Relaxed structures from a DFT study of Cl on O's site in amorphous In-Ga-Zn oxide (In:Ga:Zn = 1:2:1)

They can include metastable forms and reference structures, such as a clean host or a free molecule. Learned potentials proposed many of the starting structures, and made any amorphous part.

A periodic cell (ClGa36In18O98Zn18, charge +1), relaxed in r2SCAN:
171
Lattice="12.9681 0 0 0 12.9681 0 0 0 12.9681" pbc="T T T"
In 8.572 12.774 0.011
O 12.96 1.537 0.088
Ga 5.898 10.678 0.101
Ga 1.23 6.301 0.196
O 2.71 7.538 0.222
Ga 11.529 8.516 0.189
O 12.651 5.007 0.378
O 5.4 5.481 0.535
O 11.767 10.365 0.455
O 2.236 12.733 0.492
Cl 4.319 2.503 0.696
Zn 1.996 3.407 0.657
O 6.963 9.23 0.693
Ga 8.737 9.841 0.815
In 11.056 1.608 0.895
O 0.051 7.681 0.899
O 9.836 8.297 0.928
O 4.758 11.861 1.048
O 7.258 11.756 1.135
O 7.686 3.623 1.204
O 2.279 5.2 1.234
Ga 9.347 6.541 1.24
O 1.913 10.097 1.315
Zn 3.809 6.388 1.387
Ga 0.935 0.672 1.508
O 9.133 1.15 1.55
Ga 6.652 5.069 1.795
O 7.716 6.543 2.028
O 11.918 12.894 2.014
Ga 12.26 4.717 2.134
Ga 0.885 8.841 2.103
O 1.4 2.342 2.163
Zn 6.441 8.106 2.225
O 11.369 3.109 2.334
O 9.536 10.736 2.301
Ga 11.394 11.093 2.298
Ga 6.071 12.562 2.33
Ga 7.988 2.235 2.442
O 10.699 5.88 2.407
In 2.978 11.56 2.391
O 6.412 1.397 2.63
O 4.66 7.52 2.743
O 12.317 9.546 2.932
Zn 4.556 1.943 2.968
O 1.214 12.509 2.994
O 4.296 0.05 3.322
O 1.815 7.877 3.352
O 6.205 4.736 3.535
O 0.421 4.887 3.595
O 3.594 3.296 3.843
O 7.287 8.789 3.838
Ga 12.633 0.099 3.939
O 8.801 3.053 3.877
Ga 3.541 8.424 3.88
O 6.69 11.712 3.864
Ga 10.648 2.824 4.02
O 3.681 10.306 3.958
In 1.553 3.098 4.082
In 8.407 10.602 4.115
Ga 10.688 6.12 4.239
Zn 0.742 6.679 4.373
O 11.562 11.522 4.375
O 11.174 1.178 4.513
Ga 4.789 4.331 4.685
Ga 11.657 9.491 4.681
O 11.857 7.41 4.802
O 0.872 1.255 4.963
O 11.077 4.394 4.964
In 7.7 4.311 5.129
O 9.083 6.384 5.073
O 9.851 9.356 5.108
In 5.083 12.178 5.057
Ga 7.634 7.633 5.154
O 5.959 3.185 5.587
O 3.319 8.287 5.744
Zn 10.445 12.739 5.762
Zn 2.978 10.187 5.9
O 4.105 5.384 6.02
O 1.559 11.487 6.013
Ga 1.928 0.354 6.122
O 6.907 6.136 6.062
O 1.572 3.665 6.182
O 8.76 11.487 6.157
O 0.838 6.379 6.343
O 12.617 9.486 6.287
O 3.707 0.241 6.417
In 12.633 4.493 6.428
O 9.315 1.196 6.64
O 6.115 0.367 6.669
Zn 2.753 6.733 6.713
O 7.608 8.706 6.691
O 4.867 10.694 6.654
Ga 9.178 9.713 6.88
O 8.779 4.115 6.956
Ga 0.089 11.1 7.041
In 12.261 7.609 7.118
Ga 5.478 5.828 7.203
O 11.777 2.75 7.332
In 9.211 6.252 7.264
O 11.581 12.116 7.3
In 5.48 2.377 7.392
Ga 9.927 2.689 7.382
Zn 5.835 9.168 7.383
O 11.324 5.682 7.61
O 10.19 8.132 7.649
In 7.983 12.952 7.621
O 1.188 0.644 7.837
Ga 2.436 3.904 7.798
Ga 4.941 12.229 7.759
O 5.169 7.411 8.028
O 5.916 4.412 8.231
O 3.649 2.621 8.385
O 2.744 5.638 8.417
Ga 0.027 1.949 8.477
O 9.206 10.348 8.666
O 0.959 10.969 8.729
O 6.977 1.929 8.834
O 1.023 3.447 8.946
Zn 10.594 11.788 8.879
O 6.51 12.053 8.915
O 12.693 8.271 9.133
O 3.733 11.866 9.098
Ga 2.002 12.476 9.109
O 9.678 3.064 9.238
In 7.66 3.951 9.194
Zn 10.657 4.795 9.269
O 8.867 5.758 9.313
O 5.933 9.484 9.466
O 9.191 12.958 9.504
In 10.387 8.699 9.742
Ga 5.411 7.761 9.837
Ga 0.277 9.871 10.03
O 12.191 1.466 10.08
Ga 2.973 5.949 10.223
In 7.763 10.37 10.225
O 11.445 10.516 10.257
In 6.577 0.617 10.441
Zn 4.787 10.874 10.359
O 2.003 0.666 10.497
In 3.337 2.46 10.496
Zn 12.744 6.86 10.513
O 3.658 7.653 10.456
In 10.105 1.52 10.611
O 11.914 5.048 10.601
O 8.571 8.498 10.663
Zn 0.584 4.083 10.795
O 4.066 4.587 10.872
O 6.338 6.614 10.889
O 4.696 1.013 11.146
Zn 8.314 6.657 11.101
O 1.381 6.015 11.211
O 7.1 4.029 11.279
O 1.505 9.622 11.349
Ga 0.429 0.862 11.425
O 11.422 7.899 11.454
O 6.526 11.564 11.475
O 0.041 12.012 11.613
O 1.77 2.988 11.746
Ga 5.622 5.116 11.709
O 7.983 1.44 11.771
Ga 3.048 8.733 11.906
O 4.417 9.96 12.021
Ga 11.229 11.408 11.956
O 10.54 0.17 12.226
O 9.249 10.827 12.24
O 10.117 3.004 12.275
Zn 10.996 4.825 12.301
Ga 8.261 3.236 12.468
O 9.266 5.697 12.566
Zn 3.936 0.27 12.745
Zn 1.25 11.067 12.765

A periodic cell (ClGa36In18O98Zn18, charge +1), relaxed in HSE06:
171
Lattice="12.9681 0 0 0 12.9681 0 0 0 12.9681" pbc="T T T"
In 8.576 12.774 0.008
O 12.952 1.519 0.08
Ga 5.9 10.679 0.094
Ga 1.227 6.316 0.203
O 2.708 7.552 0.203
Ga 11.52 8.522 0.194
O 12.64 5.027 0.397
O 5.408 5.476 0.52
O 11.745 10.366 0.469
O 2.243 12.739 0.485
Cl 4.338 2.499 0.71
Zn 2.027 3.43 0.663
O 6.963 9.247 0.715
Ga 8.737 9.848 0.83
In 11.057 1.597 0.894
O 0.05 7.7 0.897
O 9.832 8.301 0.938
O 7.252 11.774 1.118
O 4.76 11.851 1.055
O 7.675 3.606 1.192
O 2.282 5.224 1.231
Ga 9.341 6.547 1.254
O 1.896 10.113 1.332
Zn 3.819 6.408 1.36
Ga 0.958 0.694 1.494
O 9.128 1.165 1.526
Ga 6.646 5.053 1.787
O 7.708 6.524 2.033
O 11.897 12.896 2.025
Ga 12.248 4.714 2.143
Ga 0.87 8.855 2.11
O 1.395 2.361 2.157
Zn 6.445 8.104 2.241
O 11.35 3.109 2.323
O 9.523 10.735 2.324
Ga 11.378 11.099 2.309
Ga 6.075 12.547 2.334
Ga 7.984 2.234 2.441
O 10.687 5.881 2.428
In 2.972 11.561 2.399
O 6.423 1.378 2.647
O 4.655 7.522 2.742
O 12.306 9.557 2.944
Zn 4.566 1.931 2.978
O 1.212 12.531 2.97
O 4.307 0.032 3.33
O 1.797 7.877 3.346
O 6.189 4.665 3.509
O 0.418 4.87 3.596
O 7.315 8.779 3.846
Ga 12.63 0.11 3.923
O 8.795 3.056 3.875
O 3.59 3.266 3.872
Ga 3.523 8.416 3.868
O 3.656 10.29 3.938
O 6.694 11.704 3.87
Ga 10.641 2.83 4.012
In 1.555 3.091 4.084
In 8.403 10.591 4.131
Ga 10.68 6.125 4.255
Zn 0.726 6.673 4.367
O 11.569 11.534 4.379
O 11.188 1.198 4.522
Ga 4.786 4.319 4.69
Ga 11.656 9.5 4.691
O 11.849 7.411 4.811
O 0.892 1.248 4.947
O 11.083 4.397 4.96
In 7.684 4.295 5.132
O 9.097 6.398 5.128
O 9.858 9.377 5.129
In 5.116 12.218 5.069
Ga 7.633 7.621 5.164
O 5.955 3.186 5.606
O 3.316 8.281 5.731
Zn 10.453 12.746 5.768
O 6.831 6.119 5.943
Zn 2.999 10.193 5.877
O 4.084 5.35 6.032
O 1.561 11.482 6.022
Ga 1.928 0.344 6.118
O 1.55 3.663 6.192
O 8.743 11.482 6.17
O 0.827 6.379 6.34
O 12.618 9.484 6.289
O 3.705 0.223 6.413
In 12.629 4.495 6.421
O 9.307 1.196 6.645
O 4.885 10.71 6.639
O 6.108 0.391 6.686
Zn 2.746 6.727 6.706
O 7.613 8.685 6.697
O 8.794 4.125 6.939
Ga 9.171 9.706 6.89
Ga 0.092 11.096 7.041
In 12.278 7.618 7.126
Ga 5.481 5.825 7.17
In 9.28 6.238 7.277
O 11.582 12.101 7.299
In 5.493 2.405 7.417
Ga 9.921 2.687 7.381
O 11.772 2.768 7.354
Zn 5.835 9.168 7.37
O 11.355 5.683 7.623
In 7.977 12.952 7.618
O 10.208 8.132 7.67
O 1.188 0.647 7.83
Ga 2.43 3.907 7.799
Ga 4.929 12.236 7.753
O 5.184 7.4 8.01
O 5.957 4.434 8.211
O 3.661 2.643 8.391
O 2.726 5.637 8.423
Ga 0.03 1.951 8.48
O 9.197 10.342 8.674
O 0.951 10.978 8.733
O 6.964 1.947 8.856
Zn 10.59 11.784 8.877
O 6.499 12.068 8.911
O 1.038 3.429 8.962
O 12.704 8.274 9.135
O 3.728 11.871 9.094
Ga 1.999 12.479 9.102
O 9.67 3.058 9.233
In 7.669 3.958 9.206
Zn 10.675 4.77 9.275
O 8.884 5.748 9.302
O 9.199 0.008 9.476
O 5.936 9.47 9.453
In 10.394 8.712 9.748
Ga 5.415 7.744 9.815
Ga 0.276 9.874 10.031
O 12.182 1.455 10.073
Ga 2.973 5.946 10.225
In 7.751 10.347 10.216
O 11.444 10.52 10.259
Zn 4.794 10.863 10.343
In 6.558 0.613 10.436
O 3.671 7.644 10.447
O 1.981 0.672 10.485
In 3.326 2.455 10.492
Zn 12.739 6.861 10.521
In 10.101 1.514 10.602
O 11.917 5.045 10.614
O 8.586 8.504 10.663
Zn 0.599 4.09 10.803
O 4.076 4.59 10.859
O 6.346 6.61 10.873
O 4.689 1.024 11.148
Zn 8.323 6.661 11.099
O 1.385 6.021 11.216
O 7.115 4.033 11.28
O 1.523 9.636 11.332
Ga 0.409 0.838 11.417
O 11.434 7.929 11.452
O 6.533 11.546 11.458
O 0.032 11.998 11.621
Ga 5.629 5.116 11.697
O 7.965 1.415 11.763
O 1.795 3.002 11.755
Ga 3.056 8.734 11.885
O 4.42 9.962 12.011
Ga 11.222 11.403 11.967
O 10.535 0.17 12.215
O 10.1 2.991 12.261
Zn 10.989 4.813 12.31
O 9.252 10.834 12.263
Ga 8.246 3.196 12.465
O 9.285 5.726 12.577
Zn 3.952 0.279 12.764
Zn 1.271 11.068 12.76

A periodic cell (ClGa36In18O98Zn18, charge -1), relaxed in r2SCAN:
171
Lattice="12.9681 0 0 0 12.9681 0 0 0 12.9681" pbc="T T T"
Ga 5.836 10.355 0.038
Ga 11.467 8.451 0.11
In 8.159 12.822 0.096
O 12.867 1.352 0.205
Ga 1.202 6.378 0.195
O 2.662 7.651 0.152
O 12.673 5.012 0.38
O 6.953 8.878 0.425
O 11.723 10.293 0.36
O 5.433 5.673 0.523
O 2.582 12.875 0.494
Zn 2.166 3.6 0.633
O 6.106 0.458 0.781
Cl 4.395 2.882 0.774
Ga 8.636 9.782 0.766
O 0.008 7.723 0.899
O 9.807 8.241 0.874
In 10.897 1.421 1.023
O 7.587 3.634 1.243
Ga 9.346 6.491 1.241
O 7.408 11.226 1.168
O 2.288 5.371 1.277
Zn 3.819 6.569 1.338
O 1.795 10.22 1.255
Ga 1.237 0.877 1.409
O 4.818 10.919 1.467
O 8.867 1.172 1.612
Ga 6.624 5.108 1.813
O 1.432 2.555 2.087
Ga 12.305 4.608 2.13
O 7.758 6.53 2.098
Ga 0.847 8.921 2.061
Ga 11.317 10.965 2.08
Zn 6.45 8.108 2.168
Ga 6.016 12.181 2.156
O 11.378 3.023 2.327
O 9.564 10.51 2.343
In 2.981 11.579 2.349
O 11.567 12.744 2.259
O 10.738 5.83 2.368
Ga 7.584 2.166 2.567
O 4.638 7.64 2.739
O 1.154 12.627 2.788
Zn 5.154 1.965 2.994
O 12.342 9.685 2.978
O 4.456 0.098 3.145
O 1.791 7.971 3.312
O 0.45 4.859 3.612
O 6.168 4.944 3.586
O 8.751 3.081 3.834
O 7.263 8.834 3.802
O 6.812 11.914 3.829
Ga 12.612 0.092 3.898
O 3.754 3.116 3.886
Ga 3.517 8.535 3.873
Ga 10.566 2.808 3.987
O 3.582 10.415 4.025
In 1.696 3.092 4.064
In 8.406 10.635 4.101
Ga 10.7 6.138 4.185
Zn 0.748 6.703 4.302
O 11.193 1.22 4.572
Ga 4.803 4.333 4.681
O 11.867 7.437 4.744
Ga 11.701 9.568 4.72
O 0.936 1.267 4.861
O 11.051 4.405 4.913
O 11.954 11.603 4.933
O 9.101 6.44 5.023
In 5.118 12.282 4.978
In 7.75 4.381 5.086
Ga 7.642 7.676 5.117
O 9.895 9.46 5.115
O 6.029 3.291 5.625
O 3.294 8.331 5.732
Zn 10.498 12.839 5.885
O 4.131 5.419 6.009
Zn 2.989 10.239 5.961
Ga 1.933 0.421 6.108
O 6.997 6.198 6.133
O 1.615 11.556 6.089
O 1.573 3.652 6.189
O 8.772 11.543 6.188
O 3.729 0.342 6.326
In 12.625 4.494 6.322
O 0.846 6.376 6.275
O 12.644 9.473 6.327
O 6.129 0.438 6.632
O 7.597 8.805 6.609
O 4.9 10.784 6.604
O 9.29 1.243 6.689
Zn 2.758 6.747 6.675
Ga 12.923 11.236 6.827
O 8.807 4.15 6.947
Ga 9.173 9.764 6.88
In 12.269 7.596 7.085
Ga 5.506 5.875 7.193
In 9.2 6.261 7.247
In 5.516 2.45 7.394
Ga 9.923 2.724 7.425
O 11.786 2.824 7.397
Zn 5.862 9.26 7.378
O 11.578 12.292 7.485
In 7.948 0.008 7.648
O 11.345 5.687 7.579
O 10.175 8.139 7.602
Ga 4.868 12.339 7.692
O 1.19 0.735 7.811
Ga 2.423 3.902 7.802
O 5.161 7.479 7.979
O 5.918 4.484 8.268
O 3.67 2.647 8.359
O 2.7 5.65 8.393
Ga 0.004 1.968 8.538
O 0.851 11.007 8.638
O 9.174 10.335 8.685
O 6.997 1.986 8.82
Zn 10.541 11.78 8.942
O 6.356 12.166 8.932
O 3.654 11.902 9.015
O 1.118 3.384 9.063
O 12.681 8.238 9.112
Ga 1.906 12.463 9.058
In 7.659 3.991 9.242
Zn 10.675 4.788 9.245
O 9.666 3.068 9.281
O 8.9 5.765 9.311
O 5.998 9.522 9.437
O 9.11 12.939 9.54
In 10.372 8.651 9.701
Ga 5.408 7.812 9.796
Ga 0.237 9.891 9.93
O 12.121 1.531 10.145
Ga 2.961 5.953 10.196
O 11.41 10.473 10.258
Zn 4.861 10.998 10.251
In 6.532 0.698 10.438
O 3.629 7.664 10.371
In 7.833 10.34 10.359
O 1.886 0.656 10.458
In 3.209 2.434 10.451
Zn 12.738 6.816 10.465
O 11.908 5.006 10.612
O 8.558 8.406 10.588
In 10.011 1.5 10.694
O 6.299 6.603 10.812
Zn 0.571 4.07 10.884
O 4.006 4.598 10.907
O 4.665 1.142 11.107
Zn 8.279 6.614 11.129
O 1.375 6.014 11.214
O 7.092 4.083 11.321
O 1.468 9.697 11.263
O 11.383 7.801 11.402
Ga 0.356 0.888 11.46
O 6.524 11.543 11.53
O 12.909 12.041 11.638
O 7.98 1.51 11.705
Ga 5.585 5.146 11.719
O 1.712 2.919 11.838
Ga 2.995 8.778 11.771
O 4.388 9.957 11.825
Ga 11.094 11.398 11.934
O 9.211 10.727 12.15
O 10.333 0.107 12.328
Zn 10.994 4.75 12.325
O 10.097 2.967 12.369
Ga 8.236 3.26 12.547
O 9.248 5.634 12.573
Zn 1.271 11.175 12.679
Zn 4.348 0.602 12.953

A periodic cell (ClGa36In18O98Zn18, charge -1), relaxed in HSE06:
171
Lattice="12.9681 0 0 0 12.9681 0 0 0 12.9681" pbc="T T T"
Ga 5.835 10.362 0.035
O 2.664 7.654 0.13
Ga 11.46 8.457 0.111
In 8.151 12.835 0.108
O 12.872 1.348 0.193
Ga 1.2 6.389 0.191
O 12.664 5.024 0.386
O 6.95 8.898 0.448
O 11.698 10.296 0.371
O 5.437 5.655 0.524
O 2.581 12.865 0.497
Zn 2.17 3.606 0.639
O 6.105 0.455 0.789
Cl 4.401 2.874 0.781
Ga 8.634 9.792 0.774
O 0.007 7.737 0.889
O 9.807 8.25 0.885
In 10.905 1.412 1.016
O 7.591 3.629 1.24
O 7.409 11.241 1.159
O 2.286 5.382 1.259
Ga 9.348 6.501 1.25
Zn 3.821 6.573 1.32
O 1.777 10.225 1.273
Ga 1.241 0.875 1.401
O 4.813 10.94 1.451
O 8.876 1.188 1.595
Ga 6.628 5.098 1.814
O 1.446 2.543 2.086
Ga 12.296 4.612 2.128
O 7.754 6.522 2.092
Ga 0.831 8.925 2.07
Ga 11.302 10.967 2.088
Zn 6.446 8.102 2.185
Ga 6.014 12.179 2.16
O 11.37 3.023 2.312
O 11.568 12.744 2.256
O 10.734 5.834 2.382
O 9.55 10.52 2.356
In 2.977 11.572 2.355
Ga 7.595 2.168 2.575
O 4.628 7.631 2.74
O 1.157 12.635 2.783
Zn 5.137 1.965 2.988
O 12.324 9.686 2.983
O 4.462 0.084 3.164
O 1.769 7.955 3.303
O 0.459 4.846 3.593
O 6.177 4.916 3.587
O 8.762 3.084 3.845
O 7.286 8.819 3.809
O 6.814 11.901 3.829
Ga 12.619 0.093 3.894
O 3.744 3.131 3.893
Ga 3.491 8.514 3.865
Ga 10.576 2.812 3.98
O 3.546 10.382 3.995
In 1.693 3.088 4.06
In 8.399 10.622 4.113
Ga 10.705 6.135 4.196
Zn 0.732 6.688 4.303
O 11.208 1.228 4.569
Ga 4.804 4.335 4.685
Ga 11.697 9.579 4.727
O 11.863 7.437 4.753
O 0.956 1.264 4.856
O 11.081 4.403 4.905
O 11.962 11.606 4.926
O 9.12 6.444 5.047
In 5.163 12.344 4.997
In 7.74 4.358 5.097
Ga 7.662 7.668 5.127
O 9.896 9.479 5.13
O 6.017 3.297 5.646
O 3.278 8.324 5.722
Zn 3.009 10.248 5.931
Zn 10.508 12.847 5.887
O 4.145 5.43 6.005
Ga 1.933 0.414 6.111
O 7.007 6.188 6.119
O 1.617 11.555 6.104
O 1.561 3.661 6.192
O 8.755 11.539 6.2
O 3.729 0.336 6.331
In 12.62 4.49 6.339
O 0.829 6.372 6.282
O 12.63 9.474 6.332
O 6.124 0.467 6.649
O 7.597 8.807 6.604
O 4.914 10.807 6.584
O 9.285 1.237 6.695
Zn 2.749 6.737 6.67
Ga 12.928 11.23 6.831
O 8.823 4.147 6.93
Ga 9.165 9.764 6.89
In 12.263 7.599 7.082
Ga 5.521 5.88 7.182
In 9.22 6.245 7.247
In 5.518 2.479 7.422
Ga 9.915 2.716 7.429
O 11.775 2.826 7.409
Zn 5.867 9.27 7.374
O 11.578 12.276 7.477
In 7.942 0.006 7.644
O 11.349 5.688 7.58
O 10.171 8.13 7.614
Ga 4.855 12.346 7.69
O 1.188 0.736 7.811
Ga 2.407 3.896 7.811
O 5.182 7.477 7.976
O 5.943 4.499 8.264
O 3.671 2.662 8.376
O 2.695 5.639 8.397
Ga 12.964 1.96 8.539
O 0.843 11.015 8.648
O 9.169 10.331 8.696
O 6.981 2.004 8.842
Zn 10.536 11.779 8.937
O 6.343 12.187 8.923
O 3.65 11.902 9.015
O 1.097 3.38 9.057
O 12.677 8.243 9.104
Ga 1.905 12.465 9.056
Zn 10.678 4.771 9.242
O 9.654 3.059 9.278
In 7.66 3.993 9.259
O 8.899 5.748 9.297
O 6.014 9.515 9.436
O 9.114 12.956 9.516
In 10.382 8.662 9.697
Ga 5.419 7.805 9.788
Ga 0.234 9.89 9.931
O 12.106 1.506 10.136
Ga 2.967 5.952 10.195
Zn 4.875 10.988 10.24
O 11.408 10.48 10.257
In 6.52 0.694 10.431
O 3.643 7.659 10.36
In 7.842 10.315 10.377
O 1.868 0.661 10.454
In 3.209 2.429 10.46
Zn 12.729 6.819 10.465
O 11.903 5.007 10.612
O 8.581 8.401 10.583
In 9.999 1.494 10.69
O 6.306 6.608 10.817
Zn 0.582 4.084 10.876
O 4.023 4.608 10.9
O 4.664 1.144 11.106
Zn 8.291 6.61 11.126
O 1.377 6.025 11.206
O 1.483 9.703 11.246
O 7.105 4.088 11.329
Ga 0.331 0.857 11.449
O 11.398 7.836 11.396
O 6.53 11.528 11.516
O 7.965 1.49 11.699
Ga 5.594 5.15 11.718
O 12.901 12.023 11.653
O 1.737 2.948 11.829
Ga 3.003 8.775 11.751
O 4.393 9.954 11.819
Ga 11.085 11.391 11.939
O 9.208 10.72 12.15
O 10.326 0.105 12.322
Zn 10.987 4.742 12.324
O 10.08 2.958 12.351
Ga 8.224 3.227 12.55
O 9.272 5.664 12.581
Zn 1.293 11.167 12.675
Zn 4.349 0.597 12.954
